Relaxed surfaces of PdNi3 (P2/m)

Miller indices refer to the conventional cell with roughly a = 4.4 Å, b = 2.6 Å, c = 8.4 Å, beta = 101.0°. A slab's termination, or an adsorbate's site, needn't be the most stable one. Unless it was free, the lattice is the bulk crystal's, which may come from another functional.

A (001) slab (12 Ni and 4 Pd atoms, net moment 10.9 μB), relaxed in r2SCAN:
16
Lattice="2.5939 0 0 0 4.3793 0 0 0 28.77" pbc="T T F"
Pd 0 0.946 7.143
Ni 1.297 3.135 7.272
Ni 1.297 1.665 9.258
Ni 0 3.833 9.255
Ni 1.297 0.173 11.198
Ni 0 2.38 11.191
Ni 1.297 3.077 13.198
Pd 0 0.903 13.333
Pd 0 3.476 15.437
Ni 1.297 1.303 15.572
Ni 0 2 17.579
Ni 1.297 4.206 17.572
Ni 0 0.546 19.515
Ni 1.297 2.714 19.512
Ni 1.297 1.244 21.498
Pd 0 3.433 21.627

A (001) slab with O added as an adsorbate (48 Ni, 1 O and 16 Pd atoms, net moment 44.5 μB), relaxed in r2SCAN with the first 32 atoms held:
65
Lattice="5.1878 4.3793 0 -5.1878 4.3793 0 0 0 28.77" pbc="T T F"
Pd 0 0.946 5.893
Pd -2.594 5.325 5.893
Pd 0 5.325 5.893
Pd 2.594 5.325 5.893
Ni -1.297 3.135 6.022
Ni 1.297 3.135 6.022
Ni -1.297 7.515 6.022
Ni 1.297 7.515 6.022
Ni -1.297 1.665 8.008
Ni 1.297 1.665 8.008
Ni -2.594 3.833 8.005
Ni 0 3.833 8.005
Ni 2.594 3.833 8.005
Ni -1.297 6.044 8.008
Ni 1.297 6.044 8.008
Ni 0 8.212 8.005
Ni -2.594 2.38 9.941
Ni 0 2.38 9.941
Ni 2.594 2.38 9.941
Ni -3.891 4.553 9.948
Ni -1.297 4.553 9.948
Ni 1.297 4.553 9.948
Ni 3.891 4.553 9.948
Ni 0 6.759 9.941
Ni -1.297 3.077 11.948
Ni 1.297 3.077 11.948
Ni -1.297 7.456 11.948
Ni 1.297 7.456 11.948
Pd 0 0.903 12.083
Pd -2.594 5.282 12.083
Pd 0 5.282 12.083
Pd 2.594 5.282 12.083
Pd -2.594 3.478 14.188
Pd 0 3.461 14.179
Pd 2.594 3.478 14.188
Pd 0 7.841 14.183
Ni -1.295 1.296 14.322
Ni 1.295 1.296 14.322
Ni -1.3 5.673 14.328
Ni 1.3 5.673 14.328
Ni 0 1.982 16.321
Ni -3.887 4.195 16.323
Ni -1.287 4.193 16.324
Ni 1.287 4.193 16.324
Ni 3.887 4.195 16.323
Ni -2.593 6.362 16.325
Ni 0 6.372 16.321
Ni 2.593 6.362 16.325
Ni 0 0.534 18.248
Ni -1.304 7.082 18.246
Ni 1.304 7.082 18.246
Ni -1.287 2.704 18.253
Ni 1.287 2.704 18.253
Ni -2.61 4.927 18.262
Ni 0 4.9 18.263
Ni 2.61 4.927 18.262
Ni -1.314 5.611 20.218
Ni 1.314 5.611 20.218
Ni -1.312 1.224 20.311
Ni 1.312 1.224 20.311
Pd -2.608 3.442 20.351
Pd 2.608 3.442 20.351
Pd 0 3.483 20.434
Pd 0 7.738 20.358
O 0 1.646 21.478

A (001) slab with O added as an adsorbate (48 Ni, 1 O and 16 Pd atoms, net moment 44.7 μB), relaxed in r2SCAN with the first 32 atoms held:
65
Lattice="5.1878 4.3793 0 -5.1878 4.3793 0 0 0 28.77" pbc="T T F"
Pd 0 0.946 5.893
Pd -2.594 5.325 5.893
Pd 0 5.325 5.893
Pd 2.594 5.325 5.893
Ni -1.297 3.135 6.022
Ni 1.297 3.135 6.022
Ni -1.297 7.515 6.022
Ni 1.297 7.515 6.022
Ni -1.297 1.665 8.008
Ni 1.297 1.665 8.008
Ni -2.594 3.833 8.005
Ni 0 3.833 8.005
Ni 2.594 3.833 8.005
Ni -1.297 6.044 8.008
Ni 1.297 6.044 8.008
Ni 0 8.212 8.005
Ni -2.594 2.38 9.941
Ni 0 2.38 9.941
Ni 2.594 2.38 9.941
Ni -3.891 4.553 9.948
Ni -1.297 4.553 9.948
Ni 1.297 4.553 9.948
Ni 3.891 4.553 9.948
Ni 0 6.759 9.941
Ni -1.297 3.077 11.948
Ni 1.297 3.077 11.948
Ni -1.297 7.456 11.948
Ni 1.297 7.456 11.948
Pd 0 0.903 12.083
Pd -2.594 5.282 12.083
Pd 0 5.282 12.083
Pd 2.594 5.282 12.083
Pd -2.595 3.485 14.186
Pd 0 3.482 14.183
Pd 2.595 3.485 14.186
Pd 0 7.86 14.183
Ni -1.296 1.31 14.322
Ni 1.296 1.31 14.322
Ni -1.299 5.689 14.323
Ni 1.299 5.689 14.323
Ni 0 2.011 16.33
Ni -3.891 4.214 16.326
Ni -1.3 4.213 16.322
Ni 1.3 4.213 16.322
Ni 3.891 4.214 16.326
Ni -2.595 6.391 16.329
Ni 0 6.381 16.326
Ni 2.595 6.391 16.329
Ni 0 0.554 18.254
Ni -1.306 2.718 18.262
Ni 1.306 2.718 18.262
Ni -2.604 4.949 18.273
Ni 0 4.921 18.26
Ni 2.604 4.949 18.273
Ni -1.281 7.104 18.265
Ni 1.281 7.104 18.265
Ni -1.299 5.637 20.23
Ni 1.299 5.637 20.23
Ni -1.334 1.268 20.32
Ni 1.334 1.268 20.32
Pd -2.586 3.443 20.354
Pd 2.586 3.443 20.354
Pd 0 3.484 20.366
Pd 0 7.772 20.446
O 0 0.892 21.478
